Relaxed point defects in B3P2As (Cmc21)

Each is one defect in a periodic cell, named by the atoms that it adds and removes. Nearby atoms may have rearranged, and its site needn't be the most stable one. Unless it was free, the lattice is the bulk crystal's, which may come from another functional.

One P vacancy (As12B36P23, charge -3, atomic moments summing to 1 μB), relaxed in r2SCAN:
71
Lattice="-9.7417 0 0 -4.8709 8.437 0 0 0 -10.7722" pbc="T T T"
B -3.189 3.719 -10.767
B -4.868 1.013 -10.683
B -9.736 3.82 -10.679
B -4.867 6.649 -10.681
P -6.5 1.891 -10.06
P -3.231 1.879 -10.057
P -11.371 4.697 -10.055
P -8.098 4.688 -10.073
P -12.962 7.507 -10.063
As -9.746 7.484 -10.056
P -6.502 7.513 -10.07
As -9.733 1.852 -10.027
As -4.879 4.684 -10.036
B -6.429 2.005 -8.179
B -12.915 7.395 -8.178
B -3.202 1.9 -8.064
B -11.416 4.731 -8.064
B -8.049 4.723 -8.082
B -6.556 7.546 -8.08
B -9.837 1.84 -8.04
B -4.891 4.64 -7.958
B -9.75 7.424 -7.984
P -1.628 0.945 -7.392
As -4.932 0.96 -7.377
As -9.724 3.726 -7.372
P -6.518 3.717 -7.402
P -3.246 3.748 -7.377
P -11.404 6.574 -7.398
P -8.106 6.555 -7.388
As -4.833 6.635 -7.379
B -1.689 0.906 -5.403
B -6.571 3.694 -5.411
B -3.19 3.719 -5.391
B -11.446 6.531 -5.407
B -8.05 6.526 -5.4
B -8.051 0.897 -5.309
B -4.89 1.023 -5.305
B -9.738 3.815 -5.302
B -4.853 6.663 -5.305
As -9.698 1.831 -4.7
P -6.55 1.861 -4.706
P -3.238 1.881 -4.701
P -11.371 4.699 -4.7
P -8.098 4.685 -4.705
As -4.885 4.68 -4.681
As -9.75 7.487 -4.69
P -6.497 7.515 -4.701
P -12.964 7.556 -4.702
B -6.539 1.921 -2.715
B -3.177 1.911 -2.709
B -11.425 4.714 -2.707
B -8.046 4.722 -2.712
B -12.915 7.515 -2.705
B -6.551 7.535 -2.709
B -9.751 1.796 -2.615
B -4.875 4.61 -2.604
B -9.741 7.419 -2.616
P -8.102 0.923 -2.003
P -1.64 0.933 -1.994
As -4.864 0.952 -1.979
P -6.509 3.744 -1.994
P -3.238 3.739 -1.993
As -9.738 3.756 -1.98
P -11.379 6.547 -1.997
P -8.103 6.549 -2
As -4.863 6.58 -1.975
B -8.046 0.903 -0.032
B -1.687 0.902 -0.007
B -6.566 3.715 -0.015
B -11.43 6.518 -0.012
B -8.049 6.525 -0.006

One P vacancy (As12B36P23, charge -1, atomic moments summing to 0.9 μB), loosely relaxed in r2SCAN:
71
Lattice="-9.7417 0 0 -4.8709 8.437 0 0 0 -10.7722" pbc="T T T"
B -4.867 1.018 -10.691
B -9.737 3.825 -10.677
B -4.873 6.643 -10.692
P -6.497 1.898 -10.075
P -3.228 1.884 -10.073
P -11.375 4.698 -10.07
P -8.1 4.697 -10.078
As -4.877 4.679 -10.054
P -12.975 7.498 -10.075
As -9.75 7.487 -10.061
P -6.506 7.511 -10.076
As -9.729 1.85 -10.039
B -6.424 2.002 -8.175
B -12.935 7.395 -8.173
B -3.182 1.91 -8.085
B -11.426 4.725 -8.085
B -8.045 4.725 -8.089
B -6.555 7.53 -8.088
B -9.791 1.82 -8.01
B -4.882 4.626 -7.979
B -9.745 7.421 -7.99
P -1.62 0.918 -7.378
As -4.908 0.951 -7.374
As -9.711 3.738 -7.361
P -6.509 3.73 -7.398
P -3.241 3.743 -7.383
P -11.395 6.582 -7.391
P -8.108 6.551 -7.388
As -4.851 6.6 -7.378
B -1.694 0.9 -5.397
B -6.567 3.705 -5.408
B -3.186 3.718 -5.397
B -11.441 6.531 -5.406
B -8.057 6.53 -5.399
B -4.88 1.019 -5.306
B -9.739 3.828 -5.298
B -4.866 6.65 -5.306
B -8.072 0.911 -5.242
As -9.745 1.859 -4.676
P -6.519 1.883 -4.698
P -3.235 1.883 -4.7
P -11.376 4.702 -4.699
P -8.1 4.695 -4.699
As -4.877 4.675 -4.685
P -12.974 7.519 -4.698
As -9.748 7.486 -4.683
P -6.504 7.512 -4.696
B -6.549 1.916 -2.702
B -3.177 1.915 -2.708
B -11.423 4.718 -2.707
B -8.048 4.727 -2.708
B -12.918 7.53 -2.701
B -6.555 7.534 -2.706
B -9.749 1.798 -2.596
B -4.872 4.609 -2.612
B -9.742 7.421 -2.612
P -8.103 0.927 -1.994
P -1.642 0.93 -1.995
As -4.865 0.955 -1.986
P -6.51 3.747 -2.002
P -3.236 3.741 -1.998
As -9.737 3.763 -1.978
P -11.379 6.55 -2.003
P -8.107 6.553 -2
As -4.868 6.577 -1.986
B -8.047 0.901 -0.011
B -1.687 0.899 -0.006
B -6.564 3.717 -0.02
B -3.187 3.72 -0.006
B -11.433 6.52 -0.019
B -8.06 6.533 -0.009

One P vacancy (As12B36P23, charge -2, atomic moments summing to 1.5 μB), relaxed in r2SCAN:
71
Lattice="-9.7417 0 0 -4.8709 8.437 0 0 0 -10.7722" pbc="T T T"
B -3.187 3.719 -10.768
B -4.871 1.017 -10.684
B -9.736 3.818 -10.679
B -4.865 6.648 -10.684
P -6.505 1.888 -10.061
P -3.231 1.88 -10.062
P -11.37 4.698 -10.062
P -8.099 4.691 -10.074
P -12.965 7.507 -10.061
As -9.746 7.484 -10.058
P -6.5 7.515 -10.071
As -9.734 1.851 -10.024
As -4.879 4.681 -10.043
B -6.446 1.987 -8.162
B -12.913 7.404 -8.166
B -3.201 1.899 -8.07
B -11.414 4.729 -8.07
B -8.05 4.722 -8.083
B -6.553 7.544 -8.081
B -9.83 1.835 -8.025
B -4.888 4.636 -7.966
B -9.746 7.419 -7.985
P -1.634 0.944 -7.394
As -4.922 0.957 -7.377
As -9.727 3.731 -7.374
P -6.514 3.72 -7.403
P -3.244 3.746 -7.383
P -11.4 6.569 -7.399
P -8.105 6.552 -7.39
As -4.837 6.623 -7.382
B -1.694 0.902 -5.406
B -6.566 3.702 -5.411
B -3.188 3.718 -5.396
B -11.44 6.525 -5.41
B -8.053 6.529 -5.402
B -8.053 0.902 -5.282
B -4.881 1.02 -5.308
B -9.737 3.823 -5.307
B -4.86 6.655 -5.308
As -9.726 1.847 -4.701
P -6.524 1.876 -4.702
P -3.235 1.881 -4.701
P -11.372 4.698 -4.701
P -8.099 4.691 -4.702
As -4.879 4.678 -4.684
P -12.967 7.527 -4.703
As -9.748 7.485 -4.687
P -6.501 7.515 -4.699
B -6.548 1.914 -2.705
B -3.177 1.914 -2.709
B -11.423 4.718 -2.708
B -8.047 4.725 -2.71
B -12.915 7.528 -2.706
B -6.554 7.536 -2.708
B -9.747 1.796 -2.614
B -4.871 4.61 -2.609
B -9.741 7.419 -2.614
P -8.105 0.927 -1.995
P -1.64 0.933 -1.996
As -4.866 0.954 -1.982
P -6.509 3.743 -1.999
P -3.235 3.741 -1.992
As -9.738 3.76 -1.98
P -11.378 6.549 -1.999
P -8.105 6.551 -1.999
As -4.864 6.579 -1.98
B -8.051 0.903 -0.022
B -1.686 0.904 -0.007
B -6.562 3.711 -0.015
B -11.432 6.521 -0.015
B -8.052 6.529 -0.006

One As vacancy (As11B36P24, charge -1, atomic moments summing to 0.9 μB), loosely relaxed in r2SCAN:
71
Lattice="-9.7417 0 0 -4.8709 8.437 0 0 0 -10.7722" pbc="T T T"
B -4.873 1.028 -10.676
B -9.737 3.974 -10.737
B -4.876 6.65 -10.686
P -6.544 1.898 -10.069
P -3.2 1.891 -10.087
P -11.367 4.676 -10.079
P -8.112 4.694 -10.086
As -4.876 4.675 -10.069
P -13.004 7.543 -10.07
As -9.742 7.485 -10.067
P -6.504 7.536 -10.087
B -6.56 1.907 -8.089
B -3.168 1.913 -8.101
B -11.425 4.714 -8.098
B -8.049 4.723 -8.102
B -12.919 7.541 -8.092
B -6.557 7.536 -8.1
B -4.871 4.606 -7.997
B -9.744 7.42 -7.996
B -9.732 1.778 -7.889
P -8.112 0.928 -7.391
P -1.628 0.931 -7.406
As -4.864 0.956 -7.376
As -9.736 3.743 -7.407
P -6.514 3.741 -7.391
P -3.233 3.736 -7.39
P -11.382 6.549 -7.394
P -8.107 6.55 -7.393
As -4.868 6.58 -7.377
B -8.051 0.901 -5.391
B -1.697 0.894 -5.401
B -6.564 3.709 -5.402
B -3.186 3.715 -5.401
B -11.435 6.519 -5.403
B -8.056 6.526 -5.403
B -4.87 1.017 -5.301
B -9.739 3.825 -5.311
B -4.869 6.643 -5.304
As -9.745 1.857 -4.663
P -6.505 1.884 -4.689
P -3.23 1.881 -4.696
P -11.373 4.694 -4.698
P -8.103 4.693 -4.699
As -4.874 4.673 -4.677
P -12.97 7.505 -4.692
As -9.744 7.482 -4.675
P -6.507 7.506 -4.695
B -6.561 1.907 -2.699
B -3.176 1.914 -2.708
B -11.422 4.714 -2.708
B -8.052 4.72 -2.709
B -12.919 7.54 -2.701
B -6.555 7.53 -2.709
B -9.75 1.796 -2.586
B -4.87 4.606 -2.604
B -9.741 7.42 -2.601
P -8.111 0.93 -1.972
P -1.649 0.921 -1.981
As -4.868 0.957 -1.976
P -6.513 3.741 -2
P -3.231 3.738 -1.999
As -9.736 3.763 -1.957
P -11.381 6.55 -1.996
P -8.104 6.547 -1.994
As -4.866 6.58 -1.984
B -1.842 0.818 -0.086
B -7.977 0.863 -0.036
B -6.57 3.716 -0.011
B -3.183 3.721 -0.01
B -11.441 6.531 -0.01
B -8.039 6.528 -0.001

One As vacancy (As11B36P24, charge -2, atomic moments summing to 0.5 μB), relaxed in r2SCAN:
71
Lattice="-9.7417 0 0 -4.8709 8.437 0 0 0 -10.7722" pbc="T T T"
B -11.447 6.523 -10.77
B -8.034 6.526 -10.76
B -4.861 1.036 -10.664
B -9.739 3.968 -10.725
B -4.871 6.654 -10.681
P -6.538 1.89 -10.075
P -3.187 1.889 -10.077
P -11.365 4.676 -10.07
P -8.113 4.687 -10.078
As -4.875 4.677 -10.063
P -12.994 7.547 -10.076
As -9.742 7.487 -10.062
P -6.498 7.542 -10.079
B -6.576 1.902 -8.093
B -3.164 1.909 -8.092
B -11.421 4.714 -8.09
B -8.062 4.72 -8.092
B -6.561 7.548 -8.091
B -12.921 7.555 -8.096
B -9.752 1.781 -7.992
B -4.876 4.608 -7.99
B -9.746 7.421 -7.988
P -8.161 0.951 -7.418
As -4.871 0.961 -7.374
P -1.599 0.95 -7.412
As -9.742 3.701 -7.418
P -6.523 3.738 -7.394
P -3.233 3.735 -7.39
P -8.109 6.549 -7.386
P -11.388 6.552 -7.393
As -4.871 6.587 -7.379
B -8.05 0.901 -5.412
B -1.711 0.89 -5.409
B -6.569 3.709 -5.403
B -3.187 3.715 -5.399
B -11.438 6.518 -5.403
B -8.056 6.524 -5.394
B -4.872 1.019 -5.298
B -9.743 3.831 -5.317
B -4.873 6.647 -5.305
As -9.75 1.856 -4.677
P -6.51 1.882 -4.694
P -3.23 1.881 -4.689
P -11.372 4.693 -4.693
P -8.11 4.69 -4.693
As -4.877 4.674 -4.677
P -12.971 7.51 -4.7
As -9.746 7.482 -4.673
P -6.51 7.512 -4.688
B -6.556 1.909 -2.708
B -3.175 1.914 -2.699
B -11.422 4.715 -2.702
B -8.052 4.72 -2.702
B -12.914 7.538 -2.711
B -6.555 7.532 -2.7
B -9.743 1.79 -2.599
B -4.871 4.607 -2.602
B -9.739 7.421 -2.594
P -8.1 0.925 -1.985
P -1.642 0.926 -1.972
As -4.866 0.96 -1.964
P -6.514 3.738 -1.997
P -3.232 3.738 -1.993
P -8.102 6.547 -1.982
P -11.382 6.551 -1.987
As -4.863 6.582 -1.981
As -9.738 3.755 -1.948
B -7.919 0.836 -0.084
B -1.827 0.826 -0.072
B -6.571 3.711 -0.007
B -3.18 3.72 -0.003

One As vacancy (As11B36P24, charge -4, atomic moments summing to 0.5 μB), relaxed in r2SCAN:
71
Lattice="-9.7417 0 0 -4.8709 8.437 0 0 0 -10.7722" pbc="T T T"
B -11.463 6.512 -10.752
B -9.736 3.963 -10.727
B -8.023 6.518 -10.746
B -4.88 6.669 -10.671
B -4.871 1.056 -10.635
P -6.556 1.89 -10.081
P -3.189 1.864 -10.101
P -11.346 4.663 -10.085
P -8.127 4.673 -10.089
As -4.869 4.684 -10.071
As -9.741 7.489 -10.063
P -12.998 7.565 -10.087
P -6.511 7.569 -10.105
B -6.581 1.907 -8.096
B -3.16 1.914 -8.107
B -11.419 4.71 -8.1
B -8.059 4.716 -8.104
B -6.56 7.549 -8.112
B -12.921 7.557 -8.102
B -9.749 1.774 -7.968
B -4.874 4.609 -7.998
B -9.744 7.419 -7.988
P -1.601 0.947 -7.418
P -8.16 0.952 -7.413
As -4.868 0.964 -7.377
As -9.739 3.696 -7.424
P -6.523 3.74 -7.398
P -3.232 3.733 -7.397
P -11.388 6.547 -7.395
P -8.106 6.547 -7.391
As -4.875 6.59 -7.385
B -8.043 0.899 -5.412
B -1.716 0.889 -5.417
B -6.568 3.709 -5.404
B -3.181 3.713 -5.408
B -11.443 6.516 -5.409
B -8.053 6.523 -5.395
B -4.871 1.02 -5.297
B -9.742 3.836 -5.32
B -4.874 6.652 -5.307
As -9.747 1.856 -4.674
P -6.508 1.885 -4.684
P -3.229 1.886 -4.688
P -11.372 4.693 -4.692
P -8.106 4.691 -4.688
As -4.873 4.675 -4.672
P -12.97 7.509 -4.69
As -9.745 7.483 -4.662
P -6.508 7.513 -4.686
B -6.561 1.912 -2.702
B -3.165 1.919 -2.699
B -11.414 4.709 -2.699
B -8.05 4.722 -2.698
B -12.912 7.545 -2.7
B -6.55 7.54 -2.702
B -9.742 1.782 -2.62
B -4.869 4.607 -2.594
B -9.734 7.423 -2.577
P -8.103 0.93 -1.972
P -1.644 0.928 -1.954
P -6.519 3.737 -1.993
P -3.227 3.734 -1.992
P -11.382 6.547 -1.971
P -8.094 6.557 -1.967
As -4.868 6.586 -1.975
As -4.853 0.961 -1.943
As -9.733 3.747 -1.93
B -7.915 0.834 -0.093
B -1.879 0.806 -0.112
B -6.575 3.711 0.001
B -3.174 3.709 -0.001

One B vacancy (As12B35P24, charge -3), loosely relaxed in r2SCAN:
71
Lattice="-9.7417 0 0 -4.8709 8.437 0 0 0 -10.7722" pbc="T T T"
B -4.866 1.023 -10.68
B -9.744 3.803 -10.697
B -4.869 6.651 -10.675
P -6.518 1.877 -10.07
P -3.216 1.878 -10.072
P -11.365 4.689 -10.07
P -8.119 4.687 -10.069
As -4.879 4.675 -10.052
P -12.967 7.523 -10.072
As -9.743 7.483 -10.061
P -6.506 7.532 -10.069
As -9.738 1.855 -9.939
B -6.562 1.886 -8.071
B -3.171 1.893 -8.075
B -11.405 4.719 -8.075
B -8.087 4.721 -8.072
B -12.888 7.548 -8.073
B -6.572 7.567 -8.07
B -4.883 4.609 -7.975
B -9.738 7.421 -7.986
P -8.121 0.929 -7.382
As -4.864 0.969 -7.388
P -1.604 0.963 -7.393
As -9.757 3.637 -7.404
P -6.535 3.733 -7.399
P -3.231 3.738 -7.399
P -11.379 6.534 -7.402
P -8.1 6.54 -7.401
As -4.866 6.598 -7.383
B -8.039 0.894 -5.416
B -1.712 0.893 -5.42
B -6.572 3.706 -5.406
B -3.185 3.717 -5.405
B -11.438 6.517 -5.413
B -8.052 6.523 -5.412
B -4.87 1.023 -5.312
B -9.746 3.843 -5.323
B -4.869 6.651 -5.306
As -9.748 1.862 -4.681
P -6.51 1.877 -4.699
P -3.229 1.88 -4.7
P -11.368 4.696 -4.705
P -8.115 4.692 -4.709
As -4.878 4.674 -4.685
P -12.966 7.513 -4.702
As -9.744 7.483 -4.693
P -6.51 7.518 -4.702
B -6.557 1.908 -2.71
B -3.177 1.917 -2.711
B -11.43 4.72 -2.715
B -8.05 4.726 -2.717
B -12.917 7.539 -2.713
B -6.557 7.536 -2.712
B -9.743 1.795 -2.621
B -4.875 4.608 -2.606
B -9.742 7.419 -2.614
P -8.111 0.929 -1.995
P -1.635 0.935 -1.996
As -4.867 0.957 -1.981
P -6.518 3.74 -1.998
P -3.237 3.74 -1.997
As -9.74 3.76 -1.98
P -8.104 6.549 -2
P -11.384 6.551 -2.002
As -4.868 6.582 -1.98
B -8.073 0.915 -0.023
B -1.672 0.916 -0.024
B -6.571 3.707 -0.005
B -3.186 3.717 -0.004
B -11.439 6.518 -0.01
B -8.049 6.526 -0.006

One B vacancy (As12B35P24, charge -2, atomic moments summing to 0.6 μB), loosely relaxed in r2SCAN:
71
Lattice="-9.7417 0 0 -4.8709 8.437 0 0 0 -10.7722" pbc="T T T"
B -4.869 1.024 -10.68
B -9.741 3.806 -10.701
B -4.875 6.649 -10.678
P -6.522 1.882 -10.081
P -3.215 1.88 -10.081
P -11.367 4.691 -10.077
P -8.119 4.692 -10.07
As -4.877 4.675 -10.058
P -12.975 7.524 -10.086
As -9.748 7.486 -10.062
P -6.511 7.528 -10.072
As -9.745 1.858 -9.962
B -6.576 1.914 -8.09
B -3.153 1.902 -8.088
B -11.407 4.711 -8.086
B -8.075 4.733 -8.077
B -12.929 7.549 -8.095
B -6.583 7.545 -8.077
B -4.87 4.603 -7.985
B -9.745 7.423 -7.99
P -8.082 0.918 -7.359
P -1.615 0.916 -7.375
As -4.862 0.962 -7.379
As -9.72 3.67 -7.388
P -6.522 3.747 -7.392
P -3.221 3.733 -7.393
P -11.38 6.541 -7.395
P -8.108 6.541 -7.394
As -4.878 6.582 -7.38
B -8.045 0.898 -5.401
B -1.712 0.88 -5.411
B -6.568 3.712 -5.403
B -3.181 3.714 -5.402
B -11.436 6.518 -5.41
B -8.057 6.524 -5.405
B -4.871 1.018 -5.309
B -9.736 3.847 -5.318
B -4.872 6.643 -5.307
As -9.753 1.864 -4.683
P -6.506 1.885 -4.696
P -3.229 1.879 -4.699
P -11.368 4.696 -4.703
P -8.109 4.696 -4.698
As -4.873 4.672 -4.681
P -12.971 7.506 -4.702
As -9.746 7.482 -4.682
P -6.511 7.508 -4.694
B -6.557 1.911 -2.708
B -3.177 1.917 -2.711
B -11.43 4.72 -2.714
B -8.048 4.727 -2.71
B -12.92 7.539 -2.714
B -6.558 7.532 -2.707
B -9.745 1.796 -2.623
B -4.873 4.607 -2.605
B -9.743 7.421 -2.607
P -8.111 0.929 -2.005
P -1.637 0.932 -2
As -4.866 0.959 -1.982
P -6.515 3.742 -1.995
P -3.235 3.74 -1.997
As -9.739 3.762 -1.984
P -11.386 6.552 -2.004
P -8.106 6.551 -1.996
As -4.868 6.58 -1.981
B -8.075 0.916 -0.031
B -1.673 0.912 -0.027
B -6.572 3.714 -0.004
B -3.186 3.719 -0.006
B -11.44 6.521 -0.012
B -8.055 6.529 -0.005

One interstitial P atom (As12B36P25, charge +1), loosely relaxed in r2SCAN:
73
Lattice="-9.7417 0 0 -4.8709 8.437 0 0 0 -10.7722" pbc="T T T"
B -8.075 0.888 -10.77
B -4.876 1.001 -10.68
B -9.748 3.827 -10.701
B -4.884 6.626 -10.704
As -9.762 1.864 -10.084
P -6.524 1.865 -10.085
P -3.236 1.876 -10.093
P -11.395 4.685 -10.112
P -8.109 4.696 -10.096
As -4.883 4.664 -10.073
P -12.98 7.476 -10.119
As -9.747 7.467 -10.082
P -6.51 7.505 -10.093
B -11.493 4.717 -8.151
B -12.913 7.35 -8.178
B -9.915 1.929 -8.055
B -6.499 1.927 -8.102
B -3.17 1.919 -8.121
B -8.056 4.743 -8.114
B -6.547 7.547 -8.109
B -4.874 4.613 -8.011
B -9.73 7.384 -8.018
As -4.803 0.939 -7.372
P -1.67 0.937 -7.391
P -3.256 3.734 -7.397
P -6.499 3.771 -7.381
As -9.844 3.901 -7.405
P -11.359 6.447 -7.415
P -8.09 6.555 -7.398
As -4.88 6.576 -7.373
P -7.314 0.245 -7.126
P -8.36 1.998 -7.041
B -1.716 0.885 -5.408
B -6.56 3.714 -5.399
B -3.196 3.707 -5.405
B -11.447 6.492 -5.412
B -8.065 6.519 -5.412
B -8.008 0.901 -5.329
B -4.861 1.009 -5.298
B -9.768 3.838 -5.314
B -4.885 6.637 -5.308
As -9.803 1.86 -4.663
P -6.466 1.901 -4.651
P -3.234 1.876 -4.691
P -11.397 4.683 -4.684
P -8.111 4.686 -4.709
As -4.875 4.669 -4.677
P -12.989 7.46 -4.673
As -9.755 7.471 -4.694
P -6.521 7.5 -4.701
B -6.549 1.904 -2.679
B -3.187 1.906 -2.706
B -11.441 4.707 -2.704
B -8.057 4.714 -2.718
B -12.929 7.522 -2.695
B -6.565 7.524 -2.715
B -9.754 1.788 -2.592
B -4.879 4.598 -2.61
B -9.752 7.408 -2.621
P -8.112 0.918 -1.999
As -4.87 0.937 -1.979
P -1.653 0.918 -2.009
P -6.519 3.735 -1.998
P -3.249 3.728 -2.005
As -9.746 3.762 -1.995
P -11.386 6.54 -2.015
P -8.115 6.542 -2.017
As -4.882 6.566 -1.995
B -1.705 0.89 -0.025
B -6.575 3.703 -0.008
B -3.201 3.704 -0.027
B -11.436 6.509 -0.04
B -8.059 6.524 -0.03

One interstitial P atom (As12B36P25, charge +3), loosely relaxed in r2SCAN:
73
Lattice="-9.7417 0 0 -4.8709 8.437 0 0 0 -10.7722" pbc="T T T"
B -4.869 1.007 -10.693
B -9.744 3.892 -10.715
B -4.867 6.61 -10.672
P -11.378 4.705 -10.064
P -8.095 4.696 -10.06
P -6.466 1.907 -10.045
P -3.27 1.916 -10.044
As -4.867 4.624 -10.027
P -12.881 7.458 -10.008
As -9.749 7.488 -10.042
P -6.61 7.455 -10.001
As -9.751 2 -9.947
B -6.55 1.911 -8.069
B -3.184 1.918 -8.069
B -11.427 4.722 -8.08
B -8.047 4.725 -8.077
B -4.872 4.605 -7.967
B -9.745 7.421 -7.979
B -12.921 7.54 -8.038
B -6.56 7.529 -8.035
B -9.744 1.798 -7.913
P -8.097 0.931 -7.36
As -4.867 0.948 -7.355
P -1.654 0.931 -7.361
P -6.514 3.742 -7.373
P -3.23 3.743 -7.371
P -11.375 6.548 -7.369
P -8.121 6.543 -7.367
As -4.868 6.57 -7.351
As -9.738 3.785 -7.343
B -8.055 0.905 -5.376
B -1.697 0.898 -5.379
B -6.568 3.71 -5.393
B -3.181 3.719 -5.392
B -11.431 6.519 -5.387
B -8.064 6.524 -5.385
B -4.87 1.011 -5.294
B -9.741 3.837 -5.276
B -4.871 6.639 -5.286
As -9.746 1.864 -4.684
P -6.498 1.886 -4.702
P -3.238 1.888 -4.702
P -11.379 4.698 -4.687
P -8.098 4.694 -4.689
As -4.874 4.66 -4.689
P -12.968 7.504 -4.703
As -9.747 7.483 -4.677
P -6.513 7.504 -4.703
B -6.512 1.924 -2.724
B -3.218 1.934 -2.725
B -11.433 4.721 -2.705
B -8.044 4.725 -2.708
B -12.9 7.528 -2.718
B -6.58 7.518 -2.718
B -9.743 1.831 -2.611
B -4.867 4.531 -2.629
B -9.745 7.421 -2.612
P -8.063 0.954 -2.069
P -1.683 0.952 -2.068
As -4.868 6.493 -2.07
As -4.865 0.946 -1.987
P -6.519 3.736 -2.001
P -3.23 3.732 -2
As -9.741 3.787 -1.994
P -11.374 6.547 -2.008
P -8.123 6.543 -2.006
P -9.744 0.037 -0.581
B -8.004 0.907 -0.013
B -1.736 0.9 -0.013
B -6.57 3.715 -0.02
B -3.174 3.723 -0.017
B -11.403 6.504 -0.032
B -8.098 6.509 -0.03

One interstitial P atom (As12B36P25, charge -1), loosely relaxed in r2SCAN:
73
Lattice="-9.7417 0 0 -4.8709 8.437 0 0 0 -10.7722" pbc="T T T"
B -4.844 1.029 -10.684
B -3.057 3.628 -10.726
B -9.823 3.82 -10.675
As -9.726 1.848 -10.062
P -3.135 1.812 -10.074
P -6.467 1.953 -10.089
P -8.242 4.676 -10.112
As -5.779 5.205 -10.119
P -12.984 7.503 -10.088
As -9.78 7.497 -10.071
P -6.536 7.576 -10.103
P -11.384 4.68 -10.037
P -4.468 3.738 -9.499
B -6.514 1.912 -8.098
B -3.103 1.871 -8.063
B -7.996 4.704 -8.122
B -12.885 7.52 -8.099
B -6.502 7.5 -8.115
B -9.705 1.775 -7.988
B -11.369 4.693 -8.046
B -9.712 7.407 -8.004
B -4.68 4.506 -7.782
P -8.066 0.914 -7.398
As -4.822 0.941 -7.382
P -1.579 0.878 -7.365
As -9.679 3.747 -7.354
P -6.451 3.728 -7.351
P -11.345 6.536 -7.384
P -8.07 6.533 -7.423
As -4.807 6.529 -7.378
P -3.088 3.669 -7.215
B -8.025 0.886 -5.413
B -1.652 0.869 -5.382
B -6.541 3.691 -5.376
B -11.41 6.5 -5.399
B -8.033 6.514 -5.426
B -4.833 1.007 -5.306
B -3.093 3.662 -5.281
B -9.71 3.813 -5.286
B -4.833 6.615 -5.299
As -9.708 1.843 -4.67
P -6.479 1.857 -4.703
P -8.082 4.69 -4.704
P -12.94 7.494 -4.707
As -9.723 7.471 -4.688
P -6.479 7.48 -4.704
P -3.188 1.842 -4.643
As -4.829 4.638 -4.644
P -11.331 4.685 -4.636
B -6.553 1.887 -2.733
B -3.172 1.901 -2.667
B -11.435 4.71 -2.663
B -8.075 4.73 -2.735
B -12.902 7.538 -2.73
B -6.558 7.527 -2.727
B -9.735 1.788 -2.603
B -4.89 4.599 -2.565
B -9.743 7.412 -2.615
P -6.569 3.719 -2.062
P -8.098 0.918 -1.998
As -4.863 0.943 -1.977
P -1.629 0.916 -1.996
As -9.757 3.758 -1.965
P -11.384 6.543 -1.99
P -8.113 6.548 -2.011
As -4.858 6.603 -2.035
P -3.258 3.729 -1.933
B -6.847 3.676 -0.182
B -8.023 0.913 -0.006
B -1.659 0.891 -0.029
B -11.463 6.504 -0.002
B -8.11 6.547 -0.028
B -4.902 6.818 -0.038

One interstitial P atom (As12B36P25, charge -3), loosely relaxed in r2SCAN:
73
Lattice="-9.7417 0 0 -4.8709 8.437 0 0 0 -10.7722" pbc="T T T"
B -4.885 1.014 -10.712
B -9.792 3.821 -10.658
B -4.898 6.644 -10.697
As -9.755 1.786 -10.154
P -6.523 1.876 -10.102
P -3.24 1.882 -10.106
P -11.444 4.725 -10.142
P -8.132 4.678 -10.064
As -4.892 4.673 -10.076
P -12.988 7.506 -10.105
As -9.775 7.47 -10.084
P -6.54 7.499 -10.08
B -9.845 1.476 -8.199
B -11.658 4.788 -8.23
B -6.595 1.92 -8.116
B -3.208 1.902 -8.135
B -7.93 4.786 -8.122
B -12.911 7.539 -8.117
B -6.619 7.476 -8.103
B -4.899 4.624 -8.021
B -9.773 7.375 -8.005
P -10.835 3.164 -7.702
P -1.707 0.809 -7.445
P -8.157 0.927 -7.437
As -4.918 0.932 -7.418
P -6.463 3.776 -7.423
P -3.346 3.761 -7.429
P -11.422 6.51 -7.423
P -8.128 6.528 -7.402
As -4.893 6.575 -7.414
As -8.952 3.58 -6.913
B -1.698 0.907 -5.451
B -3.178 3.735 -5.46
B -8.085 0.92 -5.442
B -6.559 3.733 -5.42
B -11.456 6.528 -5.441
B -8.055 6.543 -5.399
B -4.887 1.027 -5.344
B -4.882 6.646 -5.331
B -9.665 3.934 -5.084
P -3.234 1.897 -4.765
As -9.761 1.89 -4.662
P -6.52 1.899 -4.742
P -11.369 4.718 -4.723
As -4.858 4.678 -4.694
P -12.987 7.522 -4.741
As -9.752 7.495 -4.714
P -6.508 7.533 -4.714
P -8.042 4.756 -4.578
B -3.191 1.918 -2.761
B -12.93 7.547 -2.757
B -6.573 1.922 -2.744
B -11.446 4.727 -2.729
B -6.575 7.546 -2.726
B -9.756 1.787 -2.597
B -4.877 4.616 -2.62
B -8.008 4.762 -2.639
B -9.756 7.417 -2.64
P -8.105 0.914 -2.035
P -1.671 0.929 -2.029
As -4.889 0.956 -2.019
P -6.505 3.738 -1.987
P -3.255 3.738 -2.03
As -9.747 3.781 -1.973
P -11.409 6.563 -2.039
P -8.12 6.569 -1.984
As -4.879 6.589 -2.004
B -8.046 0.869 -0.072
B -1.735 0.876 -0.055
B -3.219 3.704 -0.056
B -11.481 6.526 -0.077
B -6.586 3.698 -0.013
B -8.084 6.517 -0.011
